Relaxed structures: amorphous SiO2/HfO2 with an oxide layer of 50% Ba and 50% Cs

Each slab has the added oxide between SiO2 below and HfO2 above. Learned potentials melted, quenched and relaxed it. DFT then relaxed only its middle, for up to 12 steps.

A slab (Ba4Cs4Hf24O102Si24), relaxed in r2SCAN:
158
Lattice="10.5 0 0 0 10.5 0 0 0 30" pbc="T T F"
O 0.985 2.749 5.183
O 1.237 5.369 5.31
O 4.037 5.784 5.381
O 2.299 7.861 5.535
O 2.121 0.061 5.557
O 10.129 0.573 5.558
O 9.185 4.072 5.766
Si 1.067 1.28 5.892
O 7.373 2.01 5.945
Si 0.334 4.105 5.88
O 6.572 4.59 5.869
Si 2.515 6.272 5.858
O 6.233 7.219 5.929
O 8.583 8.67 5.863
Si 5.492 5.781 6.195
Si 7.741 3.559 6.397
Si 1.964 9.177 6.432
O 6.373 9.893 6.402
Si 9.562 9.841 6.471
Si 7.108 8.425 6.561
Si 7.122 0.737 6.96
O 0.416 9.106 6.982
O 8.574 0.166 7.487
O 1.441 1.63 7.461
O 0.587 4.054 7.481
O 2.531 6.176 7.476
O 5.068 5.57 7.755
O 2.905 9.26 7.758
O 3.155 3.699 8.026
O 7.752 3.458 8.052
O 7.347 8.009 8.121
O 6.284 1.317 8.217
Si 1.657 3.068 8.198
Si 3.575 5.255 8.31
Si 6.858 2.592 9.105
O 9.795 7.656 9.068
Si 2.087 9.555 9.22
Si 8.257 7.216 9.361
O 0.709 10.259 9.414
O 8.308 5.555 9.523
O 1.998 7.956 9.637
O 1.202 3.098 9.752
O 5.644 3.252 9.943
O 3.611 5.553 9.92
O 0.775 5.733 9.92
Si 0.576 7.334 10.035
O 8.093 2.712 10.218
O 3.266 10.149 10.221
Ba 5.231 8.303 10.361
Si 8.378 4.338 10.636
Si 0.802 4.345 10.72
O 7.669 7.876 10.663
Ba 8.913 10.3 10.806
O 6.219 0.029 11.169
O 9.822 4.182 11.356
Si 3.363 5.254 11.538
O 0.231 7.889 11.506
Si 5.882 3.606 11.562
O 7.151 4.644 11.651
O 1.974 4.457 11.823
Si 3.104 10.323 11.854
O 4.566 4.348 12.072
O 1.542 10.255 12.241
O 3.999 1.061 12.32
O 6.239 2.343 12.444
O 3.381 6.607 12.369
Si 5.67 0.778 12.497
O 3.786 9.007 12.55
Si 0.604 8.954 12.727
O 9.746 9.587 13.171
Si 3.213 7.789 13.541
O 1.589 8.093 13.704
O 6.063 0.172 13.884
Cs 7.852 7.338 14.344
Cs 8.784 1.86 14.389
O 3.889 7.593 14.928
O 8.987 4.946 15.447
Cs 1.721 4.795 15.805
O 8.475 9.846 16.021
Cs 1.658 10.265 16.073
Ba 6.008 10.473 16.415
O 7.327 2.689 17.005
O 10.444 2.969 16.99
Hf 8.788 4.061 17.107
Si 8.93 9.978 17.529
O 10.237 0.28 17.982
Ba 3.716 7.322 18.067
O 8.98 8.43 18.251
O 5.887 8.68 18.411
O 7.834 0.222 18.493
O 1.553 8.642 18.532
O 2.143 3.376 18.648
O 8.877 5.718 18.594
O 1.507 5.961 18.563
O 5.822 5.981 18.632
O 5.242 0.85 18.744
O 2.123 0.863 18.767
O 5.243 3.365 18.771
Hf 0.415 2.187 18.853
Hf 6.945 2.2 19.017
O 8.91 2.907 19.067
Hf 0.15 7.344 19.106
Hf 7.226 7.301 19.095
Hf 3.67 2.187 19.343
O 3.707 8.949 20.124
Hf 1.97 4.822 20.235
Hf 1.917 9.906 20.179
Hf 5.457 9.897 20.196
Hf 5.359 4.83 20.268
O 0.296 3.626 20.399
Hf 8.939 4.557 20.385
Hf 8.902 10.111 20.354
O 7.077 3.653 20.489
O 0.021 8.836 20.51
O 7.291 8.803 20.514
O 0.072 0.917 20.628
O 3.657 6.101 20.607
O 7.166 0.922 20.746
O 3.636 3.609 20.726
O 0.1 6.142 20.745
O 3.671 0.843 20.823
O 7.244 6.151 20.762
O 1.897 4.99 22.395
O 5.406 4.995 22.391
O 8.904 4.994 22.398
O 1.899 10.238 22.394
O 5.408 10.241 22.391
O 8.909 10.241 22.387
O 1.902 2.262 22.593
O 5.405 2.266 22.584
O 8.903 2.268 22.585
O 1.912 7.515 22.59
O 5.411 7.518 22.582
O 8.914 7.516 22.59
Hf 0.151 1.148 22.877
Hf 7.156 1.15 22.873
Hf 3.655 1.15 22.879
Hf 0.161 6.398 22.884
Hf 3.661 6.401 22.877
Hf 7.161 6.401 22.878
Hf 1.903 3.733 23.979
Hf 5.406 3.735 23.973
Hf 8.903 3.734 23.979
Hf 1.912 8.983 23.979
Hf 5.414 8.983 23.974
Hf 8.914 8.986 23.974
O 3.653 5.025 24.345
O 0.155 10.272 24.348
O 3.657 10.274 24.347
O 7.165 10.274 24.342
O 0.149 2.581 24.405
O 3.657 2.585 24.404
O 7.153 2.584 24.401
O 0.155 5.023 24.356
O 7.152 5.026 24.351
O 0.166 7.831 24.411
O 3.667 7.833 24.405
O 7.16 7.834 24.403

A slab (Ba4Cs4Hf24O102Si24), relaxed in r2SCAN:
158
Lattice="10.5 0 0 0 10.5 0 0 0 30" pbc="T T F"
O 5.09 1.649 5.194
O 2.459 2.173 5.209
O 3.092 10.142 5.176
O 7.808 2.2 5.459
O 2.63 7.328 5.483
Si 3.602 1.123 5.679
O 6.095 4.151 5.72
O 10.441 2.784 5.774
O 9.418 0.23 5.937
Si 6.279 2.517 5.91
O 2.141 4.635 5.867
O 0.182 6.115 5.929
Si 3.26 8.761 6.026
Si 1.507 3.139 6.106
Si 9.194 1.832 6.235
O 4.846 8.746 6.25
Si 1.749 6.162 6.259
O 8.343 5.433 6.366
O 9.32 8.074 6.494
Si 6.777 5.261 6.711
O 6.265 6.781 6.666
O 7.219 9.412 6.789
Si 9.443 6.507 6.865
Si 8.832 9.543 6.89
Si 6.088 8.315 7.156
O 3.617 1.126 7.31
O 6.202 2.205 7.509
O 2.619 8.9 7.504
O 1.699 2.822 7.701
O 8.988 1.961 7.86
O 1.749 6.509 7.867
O 6.53 4.688 8.21
Si 3.077 2.262 8.337
O 4.138 3.494 8.437
O 9.324 9.931 8.388
O 9.465 6.393 8.497
Si 5.746 3.326 8.587
Si 2.61 7.685 8.579
O 5.972 8.357 8.789
O 3.969 6.852 8.892
Si 9.299 0.897 9.037
O 2.946 1.579 9.775
O 0.177 1.086 9.901
Si 8.54 6.333 9.892
Si 5.342 7.343 9.87
O 1.668 8.027 9.864
O 6.933 6.639 10.05
O 8.121 0.931 10.137
O 6.305 3.063 10.075
O 8.426 4.841 10.66
O 9.512 7.342 10.767
Si 0.576 7.846 11.077
Si 7.187 3.883 11.168
Si 3.278 1.577 11.334
O 4.813 7.705 11.303
Si 0.461 0.504 11.393
O 0.512 9.425 11.563
O 4.407 0.498 11.726
Si 8.185 1.178 11.724
O 3.745 3.046 11.811
O 1.837 1.133 11.996
O 7.989 2.749 12.025
O 6.062 4.417 12.232
O 9.685 0.929 12.316
Cs 0.831 4.247 12.336
O 1.15 7.05 12.309
O 7.074 0.234 12.393
Si 5.535 0.483 12.953
Si 4.865 3.504 12.958
Cs 7.337 7.588 13.136
Ba 3.086 8.442 13.202
O 5.564 2.07 13.411
O 5.12 9.908 14.018
O 4.264 4.155 14.202
Ba 8.083 3.672 15.08
O 0.074 3.864 15.196
Cs 10.289 0.44 15.543
Cs 4.817 6.404 15.802
Ba 0.02 6.903 15.883
Ba 4.736 1.921 16.042
O 1.961 8.706 16.029
O 7.781 5.819 16.136
O 7.366 1.766 16.239
O 2.039 2.337 16.217
Si 1.253 3.753 16.283
O 1.991 5.208 16.308
O 3.49 0.321 17.848
O 0.814 3.693 17.926
O 6.121 3.775 17.899
O 8.818 7.48 17.946
O 8.738 0.098 18.023
O 8.653 3.7 17.95
O 3.472 7.134 18.024
Hf 2.265 8.969 18.03
O 6.194 0.131 18.083
O 0.981 0.227 18.072
O 3.407 3.688 18.113
Hf 7.537 5.505 18.139
O 0.976 7.154 18.11
O 6.248 7.308 18.098
Hf 7.538 1.909 18.226
Hf 2.266 1.904 18.401
Hf 2.329 5.488 18.446
Hf 7.519 8.992 18.527
Hf 10.004 3.728 19.545
Hf 4.828 0.197 19.556
Hf 10.121 0.191 19.575
Hf 4.918 3.726 19.561
O 8.988 5.529 19.638
Hf 4.863 7.221 19.583
Hf 10.103 7.286 19.587
O 3.74 8.99 19.609
O 9.014 1.949 19.739
O 3.739 1.92 19.825
O 3.764 5.467 19.88
O 1.002 8.959 19.936
O 1.008 2.012 19.998
O 6.268 2.005 19.958
O 1 5.39 20.011
O 6.277 5.446 19.965
O 8.937 8.986 19.998
O 6.235 8.963 20.091
O 5.111 0.216 21.687
O 10.362 0.221 21.676
O 5.107 3.711 21.689
O 10.357 3.717 21.676
O 5.109 7.207 21.689
O 10.359 7.218 21.677
O 2.391 0.216 21.871
O 7.64 0.214 21.881
O 2.387 3.72 21.874
O 7.634 3.711 21.889
O 2.389 7.218 21.873
O 7.637 7.213 21.884
Hf 1.274 1.967 22.155
Hf 6.523 1.961 22.176
Hf 1.273 5.468 22.157
Hf 6.523 5.462 22.175
Hf 1.274 8.968 22.157
Hf 6.526 8.963 22.171
Hf 3.857 0.214 23.268
Hf 9.115 0.215 23.266
Hf 3.856 3.715 23.27
Hf 9.114 3.712 23.268
Hf 3.856 7.214 23.27
Hf 9.113 7.214 23.267
O 5.153 1.961 23.648
O 10.41 1.967 23.633
O 5.154 5.46 23.648
O 10.409 5.465 23.634
O 5.152 8.964 23.639
O 10.408 8.97 23.632
O 2.71 1.967 23.684
O 7.967 1.961 23.701
O 2.71 5.468 23.689
O 7.968 5.465 23.698
O 2.709 8.966 23.692
O 7.967 8.966 23.698

A slab (Ba4Cs4Hf24O102Si24), relaxed in r2SCAN:
158
Lattice="10.5 0 0 0 10.5 0 0 0 30" pbc="T T F"
O 4.387 8.602 5.172
O 2.157 7.042 5.312
O 7.006 9.18 5.337
O 1.742 9.541 5.39
O 4.971 0.527 5.582
O 9.665 8.575 5.599
Si 2.89 8.423 5.747
Si 5.517 9.542 5.889
O 5.868 2.868 6.026
O 10.315 5.756 5.992
O 10.125 0.453 6.12
O 2.182 4.626 6.052
O 7.888 6.806 6.096
O 8.047 4.34 6.196
Si 8.16 8.385 6.171
Si 0.329 9.527 6.209
O 3.144 2.26 6.335
Si 1.388 6 6.289
Si 4.702 1.822 6.493
O 0.4 2.81 6.51
Si 8.85 5.644 6.66
Si 1.938 3.24 6.814
Si 7.188 3.207 6.918
Si 9.874 1.693 7.091
O 8.286 2.009 7.074
O 3.113 8.473 7.364
O 5.635 9.435 7.502
O 0.643 9.047 7.747
O 1.496 6.551 7.821
O 8.072 8.752 7.765
Cs 5.186 6.085 7.889
O 4.987 1.571 8.086
O 8.966 5.626 8.284
Si 1.843 8.073 8.289
O 1.97 3.516 8.399
O 6.578 3.609 8.388
O 10.328 1.296 8.576
Si 6.776 9.222 8.629
Si 5.467 2.709 9.151
O 4.192 3.582 9.526
O 7.062 0.016 9.555
O 6.327 8.081 9.671
Si 2.608 3.279 9.886
O 2.076 8.057 9.855
Si 0.522 1.163 10.054
O 2.057 1.713 10.083
Cs 10.324 5.091 10.306
O 5.995 2.136 10.544
O 0.724 10.153 10.602
Si 6.517 0.663 10.943
O 6.65 5.81 11.04
Si 6.683 7.355 11.117
O 10.063 1.899 11.158
O 2.313 4.067 11.194
Si 1.526 8.863 11.16
O 5.249 10.405 11.59
O 8.083 8.038 11.726
O 0.394 8 11.918
O 7.726 0.921 11.972
O 2.897 9.169 11.998
O 5.414 7.894 12.126
Si 8.889 2.009 12.294
O 8.359 3.555 12.339
Si 4.503 9.226 12.48
Si 9.431 7.681 12.641
Cs 4.793 4.702 12.668
O 9.414 6.054 12.763
Cs 2.641 1.616 13.259
Si 8.591 4.806 13.399
O 9.413 1.62 13.78
O 9.328 8.396 14.044
O 4.581 9.484 14.038
O 7.349 5.329 14.242
O 9.696 4.148 14.455
Ba 6.741 8.027 14.643
Si 9.863 2.614 15.048
O 0.855 2.207 15.342
Ba 0.116 10.011 15.756
O 2.57 10.323 15.895
O 6.263 10.364 16.01
O 8.878 2.489 16.318
Hf 4.266 9.784 16.523
Ba 8.466 5.07 16.58
O 5.091 7.897 16.642
O 8.482 9.126 16.981
Si 7.23 10.117 17.241
Ba 2.06 2.287 17.592
O 4.382 0.865 17.958
O 7.364 1.02 18.136
O 10.427 0.998 18.225
O 10.35 3.818 18.275
O 0.156 6.472 18.302
O 7.262 6.644 18.348
O 4.067 3.681 18.361
O 7.189 3.663 18.431
O 3.515 8.956 18.388
O 3.523 6.396 18.478
O 0.299 8.925 18.524
O 6.552 9.284 18.478
Hf 9.02 2.338 18.626
Hf 5.292 7.521 18.654
Hf 5.521 2.43 18.776
Hf 9.05 7.687 18.781
Hf 1.892 7.567 18.934
O 2.065 0.832 19.871
Hf 3.612 4.897 19.945
Hf 0.299 10.406 19.921
Hf 0.189 4.903 19.954
Hf 7.206 5.054 20.005
Hf 3.746 10.279 19.956
O 5.436 6.031 20.083
Hf 7.188 10.361 20.136
O 8.903 0.95 20.23
O 5.492 0.961 20.247
O 8.959 6.15 20.166
O 1.83 6.161 20.305
O 8.782 8.878 20.346
O 8.925 3.596 20.416
O 1.907 3.683 20.366
O 5.292 8.775 20.447
O 5.473 3.568 20.474
O 1.971 8.867 20.477
O 7.16 4.749 22.099
O 0.158 4.752 22.098
O 3.658 4.753 22.1
O 0.166 10.003 22.094
O 3.665 9.998 22.095
O 7.16 10.001 22.097
O 0.159 2.226 22.292
O 3.661 2.224 22.285
O 7.157 2.224 22.29
O 0.156 7.475 22.293
O 3.659 7.473 22.296
O 7.163 7.471 22.287
Hf 1.91 3.342 22.578
Hf 5.408 3.344 22.58
Hf 8.908 3.341 22.58
Hf 1.909 8.589 22.578
Hf 5.412 8.589 22.579
Hf 8.909 8.591 22.578
Hf 0.161 0.754 23.678
Hf 3.662 0.754 23.677
Hf 7.158 0.756 23.681
Hf 0.154 6.004 23.683
Hf 3.656 6.003 23.685
Hf 7.159 6.005 23.682
O 1.914 9.958 24.049
O 8.913 9.964 24.046
O 1.913 1.9 24.102
O 5.407 1.904 24.108
O 8.907 1.904 24.107
O 1.907 4.708 24.054
O 5.406 4.711 24.055
O 8.907 4.711 24.054
O 1.903 7.15 24.108
O 5.412 7.152 24.106
O 8.905 7.156 24.113
O 5.413 9.961 24.051

A slab (Ba4Cs4Hf24O102Si24), relaxed in r2SCAN:
158
Lattice="10.5 0 0 0 10.5 0 0 0 30" pbc="T T F"
O 1.002 2.716 5.243
O 2.104 0.169 5.306
O 2.278 7.878 5.265
O 9.487 4.816 5.36
O 1.642 5.239 5.372
O 3.65 2.209 5.508
O 10.461 9.365 5.568
Si 0.465 4.179 5.785
Si 1.547 9.244 5.847
Si 2.14 1.703 5.858
O 7.857 9.764 5.914
O 6.905 5.936 6.008
O 4.192 6.049 5.95
Si 2.596 6.413 5.97
O 9.032 7.354 5.951
O 5.622 3.816 6.107
Si 8.516 5.862 6.221
O 6.033 1.217 6.28
Si 9.152 8.893 6.379
Si 4.952 2.414 6.456
Si 5.515 5.344 6.623
Si 6.982 0.121 6.982
O 0.287 3.91 7.375
O 2.01 1.713 7.494
O 2.138 6.531 7.525
O 1.738 9.137 7.45
O 8.753 5.523 7.785
O 6.092 9.52 7.812
O 8.085 0.843 7.966
O 4.447 2.524 8.006
O 9.304 9.105 8.015
O 5.449 5.414 8.259
Si 2.284 7.912 8.347
O 3.814 0.083 8.374
Si 3.244 1.565 8.536
Si 9.769 4.477 8.476
O 3.886 8.082 8.596
Si 4.805 9.402 8.783
Si 8.897 10.391 9.04
O 8.925 3.358 9.265
O 0.104 5.336 9.551
O 1.412 7.872 9.695
O 10.192 0.618 9.789
Si 5.482 5.4 9.894
O 2.864 1.902 10.044
Ba 8.028 7.404 10.157
O 8.058 9.762 10.2
O 6.876 4.587 10.344
O 5.215 9.633 10.321
O 4.133 4.606 10.415
O 5.695 6.843 10.46
Si 8.119 3.619 10.664
Si 0.164 5.228 11.159
O 7.572 2.277 11.303
Si 1.105 7.964 11.272
Si 10.448 0.368 11.393
Si 2.828 1.617 11.633
O 9.307 4.405 11.596
O 1.624 4.732 11.599
O 0.335 9.31 11.64
O 0.014 6.778 11.668
Si 3.26 4.564 11.78
O 1.255 1.241 11.927
Si 5.117 9.908 11.909
O 3.82 0.433 12.116
O 2.447 7.81 12.075
O 9.221 0.652 12.397
O 3.28 3.018 12.376
O 6.472 0.12 12.453
Si 7.672 1.266 12.611
O 3.851 5.735 12.74
O 4.831 8.509 12.709
Si 3.659 7.385 13.088
O 7.636 2.009 13.986
O 3.26 7.462 14.595
Cs 0.1 2.342 14.776
Cs 0.185 8.366 15.262
Cs 7.351 4.899 15.705
Cs 7.91 0.459 16.392
Ba 3.325 5.411 16.537
O 1.179 0.15 16.714
Ba 3.448 1.864 16.678
Ba 3.755 8.785 16.79
O 1.417 3.61 16.852
O 5.671 7.009 17.017
O 1.64 7.135 17.134
O 5.293 3.619 17.311
O 5.254 0.249 17.474
O 9.966 1.905 18.492
Hf 0.714 0.111 18.622
O 10.17 8.756 18.617
Hf 0.765 3.612 18.727
O 7.512 5.309 18.719
O 10.212 5.427 18.693
O 2.109 1.796 18.843
Hf 6.335 7.094 18.839
O 7.467 8.914 18.775
O 2.256 5.194 18.903
O 2.208 9.099 18.897
O 7.091 1.846 18.993
Hf 0.961 7.099 18.961
Hf 6.129 3.768 19.09
Hf 6.098 10.432 19.236
O 4.955 8.529 19.408
O 5.067 5.677 19.575
O 4.495 3.303 20.171
O 9.841 0.141 20.338
Hf 8.721 1.877 20.308
Hf 8.848 8.831 20.346
O 4.523 0.332 20.393
O 9.861 3.579 20.427
Hf 8.842 5.376 20.355
Hf 3.164 1.833 20.53
Hf 3.394 5.152 20.477
Hf 3.343 9.039 20.484
O 9.994 7.117 20.601
O 2.424 7.105 20.732
O 7.423 7.105 20.795
O 7.376 0.042 20.907
O 2.055 3.577 20.925
O 7.36 3.685 20.872
O 2.046 0.113 20.963
O 8.546 1.856 22.543
O 8.549 5.362 22.545
O 8.547 8.854 22.549
O 3.299 1.86 22.555
O 3.302 5.357 22.561
O 3.299 8.852 22.555
O 6.019 1.848 22.743
O 0.775 1.858 22.744
O 0.776 5.355 22.749
O 6.023 8.849 22.749
O 0.774 8.856 22.743
O 6.024 5.351 22.752
Hf 1.89 0.105 23.034
Hf 7.137 0.101 23.032
Hf 1.892 3.606 23.043
Hf 7.136 3.6 23.027
Hf 1.893 7.106 23.04
Hf 7.141 7.101 23.037
Hf 4.555 1.847 24.14
Hf 9.802 1.855 24.128
Hf 4.558 5.348 24.145
Hf 9.802 5.355 24.132
Hf 4.555 8.847 24.14
Hf 9.805 8.855 24.131
O 3.263 0.104 24.506
O 8.511 0.111 24.501
O 3.263 3.6 24.518
O 8.511 3.607 24.494
O 3.263 7.107 24.517
O 8.512 7.106 24.511
O 0.452 0.105 24.557
O 5.706 0.097 24.565
O 0.45 3.604 24.564
O 5.707 3.595 24.562
O 0.452 7.107 24.558
O 5.707 7.097 24.567

A slab (Ba4Cs4Hf24O102Si24), relaxed in r2SCAN:
158
Lattice="10.5 0 0 0 10.5 0 0 0 30" pbc="T T F"
O 3.56 4.599 5.127
O 1.228 3.155 5.33
O 6.222 5.467 5.381
O 5.62 2.829 5.453
O 1.014 5.761 5.48
O 0.452 0.403 5.724
O 6.392 0.08 5.838
Si 5.069 4.354 5.774
Si 2.032 4.522 5.779
O 8.871 6.285 5.795
O 6.923 8.059 5.902
O 0.21 8.219 5.985
Si 7.275 6.494 6.136
Si 0.953 1.858 6.291
Si 10.4 6.647 6.281
Si 6.131 1.59 6.405
Si 7.186 9.444 6.717
Si 10.399 9.663 6.657
O 8.786 9.761 6.828
O 2.431 1.623 6.9
O 7.603 1.926 6.965
O 10.278 2.245 7.345
O 4.848 4.446 7.38
O 2.263 4.556 7.391
O 5.017 1.381 7.559
O 8.531 4.134 7.72
O 7.056 6.276 7.728
Si 8.781 2.547 7.852
O 0.083 6.417 7.891
Si 3.51 1.493 8.093
O 0.661 9.747 8.103
Si 3.548 4.322 8.35
O 6.623 9.384 8.252
Si 7.683 5.137 8.659
O 3.064 0.186 8.902
O 3.448 2.837 8.997
Si 1.522 10.367 9.338
O 8.627 2.119 9.39
O 6.731 3.996 9.502
Si 10.187 6.546 9.466
O 3.519 5.365 9.55
O 8.78 5.714 9.721
Si 6.366 9.913 9.775
O 6.342 1.069 9.902
O 9.741 8.03 9.926
O 0.865 1.219 10.058
Si 7.206 2.454 10.113
O 0.976 6.046 10.317
O 5.024 9.247 10.356
O 1.655 9.252 10.494
O 7.515 9.241 10.672
Si 2.559 5.918 10.796
O 3.27 7.372 10.98
Si 8.998 8.866 11.099
O 9.708 10.291 11.289
Si 0.255 0.962 11.572
O 7.46 2.777 11.635
Si 4.489 8.301 11.58
O 2.762 5.028 12.081
Ba 5.418 4.968 12.136
Si 2.013 9.41 12.067
O 1.585 0.455 12.406
O 5.497 7.465 12.443
O 9.085 8.113 12.531
O 3.566 9.35 12.498
O 10.064 1.916 12.687
O 5.319 2.303 12.993
O 1.129 8.461 13.017
Si 6.887 2.507 13.175
Cs 0.167 4.749 13.686
Si 10.13 8.551 13.746
O 7.73 1.221 13.758
O 7.207 3.885 13.931
Si 9.341 1.197 14.071
O 9.83 10.129 14.125
Ba 3.425 1.431 14.232
O 10.094 7.59 14.972
Cs 3.221 7.584 15.182
O 9.672 1.968 15.411
O 2.043 3.257 15.74
Cs 7.293 8.459 15.836
O 4.627 10.132 15.774
O 4.871 2.59 16.358
Ba 7.417 3.424 16.448
Hf 3.21 3.491 17.158
Hf 5.001 0.732 17.25
O 3.226 5.513 17.377
O 7.396 5.704 17.444
Cs 10.484 6.309 17.516
O 6.987 0.764 17.566
O 3.046 1.321 17.675
Ba 0.238 1.365 17.784
O 2.148 7.973 18.825
O 8.708 2.783 18.919
O 2.111 3.144 18.983
Hf 3.595 6.547 19.024
O 5.341 7.735 18.963
O 8.426 7.81 19.001
Hf 6.951 6.41 19.146
O 5.354 2.321 19.226
O 4.581 10.347 19.326
Hf 7.485 1.214 19.435
O 5.134 5.177 19.374
O 9.176 0.071 19.474
Hf 3.305 1.404 19.666
O 1.816 0.215 20.127
O 10.433 5.032 20.19
O 7.328 4.972 20.537
O 2.739 5.622 20.502
Hf 5.534 3.738 20.64
Hf 1.798 8.816 20.567
Hf 5.406 8.974 20.614
Hf 8.698 8.951 20.556
Hf 8.982 3.797 20.656
Hf 1.597 4.076 20.717
O 6.977 10.233 20.708
O 7.167 2.501 21.144
O 0.018 8.125 21.105
O 3.617 8.082 21.136
O 0.092 2.635 21.217
O 3.586 2.777 21.167
O 6.985 7.735 21.153
O 1.816 3.819 22.809
O 5.319 3.823 22.806
O 8.81 3.826 22.81
O 1.832 9.069 22.802
O 5.325 9.072 22.802
O 8.818 9.073 22.809
O 1.821 1.294 22.998
O 5.325 1.297 22.997
O 8.823 1.296 23
O 1.824 6.542 23.002
O 5.324 6.544 23.004
O 8.824 6.547 23.012
Hf 0.072 2.409 23.291
Hf 3.573 2.411 23.287
Hf 7.072 2.415 23.289
Hf 0.077 7.657 23.292
Hf 3.576 7.66 23.288
Hf 7.073 7.663 23.294
Hf 1.822 5.073 24.394
Hf 5.321 5.074 24.394
Hf 8.82 5.074 24.399
Hf 1.827 10.322 24.387
Hf 5.325 10.325 24.387
Hf 8.824 10.326 24.392
O 0.074 0.969 24.817
O 3.574 0.972 24.812
O 7.076 0.975 24.814
O 0.066 3.777 24.765
O 3.571 3.78 24.761
O 7.065 3.781 24.767
O 0.076 6.219 24.824
O 3.57 6.223 24.82
O 7.071 6.224 24.824
O 0.081 9.028 24.759
O 3.58 9.03 24.76
O 7.07 9.032 24.766

A slab (Ba4Cs4Hf24O102Si24), relaxed in r2SCAN:
158
Lattice="10.5 0 0 0 10.5 0 0 0 30" pbc="T T F"
O 8.038 7.598 5.141
O 1.297 8.131 5.226
O 9.515 9.741 5.164
O 1.614 5.299 5.344
O 1.598 0.231 5.391
O 8.597 4.931 5.527
O 2.584 2.646 5.641
O 6.602 9.758 5.62
Si 0.568 9.525 5.724
Si 8.099 9.102 5.771
O 4.185 0.449 6.102
O 0.085 3.268 6.139
Si 1.607 3.85 6.148
Si 8.619 6.443 6.105
Si 1.216 6.733 6.067
Si 2.69 1.112 6.223
O 10.165 6.702 6.507
Si 9.147 3.828 6.602
O 7.977 2.748 6.768
Si 5.559 10.349 6.76
O 2.138 6.81 7.402
O 8.351 9.051 7.383
O 0.426 9.484 7.35
O 6.371 1.012 7.507
O 7.773 6.522 7.478
O 2.039 4.202 7.667
O 2.243 1.185 7.793
O 9.152 0.88 7.968
Si 7.746 1.691 7.964
O 5.19 9.317 7.992
O 9.245 4.48 8.11
Si 9.56 9.828 8.138
Si 2.451 5.575 8.415
O 6.657 4.666 8.737
Si 8.066 5.465 8.658
O 4.051 5.562 8.66
O 2.7 9.248 9.092
Si 2.415 0.412 9.188
Si 4.308 9.56 9.296
O 7.809 2.321 9.472
O 3.999 0.641 9.635
Si 5.278 4.961 9.613
O 1.339 5.683 9.636
O 9.752 9.527 9.704
O 8.911 5.978 9.947
O 1.233 0.706 10.202
O 4.707 3.637 10.367
O 10.108 3.644 10.403
Si 10.375 5.283 10.477
O 4.935 8.733 10.515
Si 8.876 2.617 10.686
O 5.698 6.032 10.774
Si 10.434 10.45 10.902
O 9.433 1.196 11.258
Ba 2.047 7.62 11.732
O 8.042 3.242 11.904
O 0.16 5.891 11.888
Si 5.535 9.229 11.94
O 6.237 0.199 12.019
Si 4.37 3.38 11.956
O 0.278 9.556 12.144
O 4.014 1.825 12.271
Si 6.036 6.445 12.322
O 3.22 4.409 12.433
O 6.495 8.022 12.397
O 5.697 3.68 12.832
O 7.32 5.641 12.901
O 4.263 9.698 12.887
Si 4.953 0.743 13.049
Si 7.267 4.002 13.101
O 4.712 6.373 13.222
Si 3.421 5.416 13.787
O 2.204 6.438 13.915
Cs 9.587 7.546 13.893
Ba 8.232 0.811 14.215
O 5.55 1.122 14.439
O 7.782 3.516 14.507
Cs 0.526 3.88 14.898
O 3.76 4.556 15.062
O 9.563 1.059 16.211
Ba 5.64 3.227 16.221
O 8.191 8.989 16.421
Cs 3.76 7.146 16.772
Ba 8.48 6.437 17.24
Hf 8.6 0.001 17.522
O 0.204 5.104 17.453
O 6.946 1.313 17.596
Cs 1.552 1.568 17.713
O 6.21 5.202 17.677
O 10.067 10.027 18.932
O 2.194 3.805 19.232
Hf 0.905 5.339 19.222
O 2.387 9.896 19.244
O 2.17 6.976 19.31
O 10.088 7.099 19.279
O 4.96 7.101 19.407
Hf 6.41 1.634 19.489
O 7.548 3.455 19.452
O 7.439 6.941 19.518
O 7.565 10.189 19.462
O 4.923 2.974 19.602
Hf 6.189 5.17 19.631
Hf 0.877 8.645 19.741
O 5.078 0.065 19.807
Hf 6.096 8.678 20.038
O 9.935 4.955 20.62
O 9.884 1.702 20.733
Hf 3.317 3.534 20.817
Hf 3.519 6.875 20.917
Hf 8.853 6.872 20.946
Hf 3.393 10.285 20.898
Hf 8.953 10.445 20.936
Hf 8.793 3.343 21.001
O 4.648 5.145 20.969
O 2.648 1.638 21.318
O 9.997 8.713 21.253
O 7.375 1.581 21.372
O 2.164 5.24 21.418
O 7.491 5.189 21.424
O 2.133 8.612 21.426
O 4.659 8.617 21.386
O 7.472 8.587 21.474
O 3.376 3.395 23.07
O 8.628 3.395 23.074
O 3.379 6.895 23.066
O 8.63 6.894 23.072
O 3.379 10.395 23.068
O 8.629 10.395 23.072
O 0.849 3.396 23.264
O 6.099 3.393 23.264
O 0.85 6.896 23.263
O 6.103 6.894 23.263
O 0.85 10.395 23.26
O 6.101 10.395 23.264
Hf 1.966 8.645 23.549
Hf 1.965 1.646 23.551
Hf 7.216 1.645 23.556
Hf 1.964 5.147 23.55
Hf 7.215 5.143 23.554
Hf 7.217 8.645 23.554
Hf 4.628 3.393 24.654
Hf 9.879 3.394 24.658
Hf 4.629 6.894 24.651
Hf 9.88 6.895 24.656
Hf 4.629 10.393 24.654
Hf 9.882 10.394 24.655
O 3.333 1.647 25.026
O 8.585 1.647 25.031
O 3.332 5.149 25.025
O 8.583 5.146 25.03
O 3.334 8.648 25.023
O 8.584 8.647 25.029
O 0.527 1.643 25.078
O 5.775 1.644 25.081
O 0.526 5.145 25.079
O 5.774 5.143 25.076
O 0.527 8.645 25.076
O 5.776 8.643 25.076
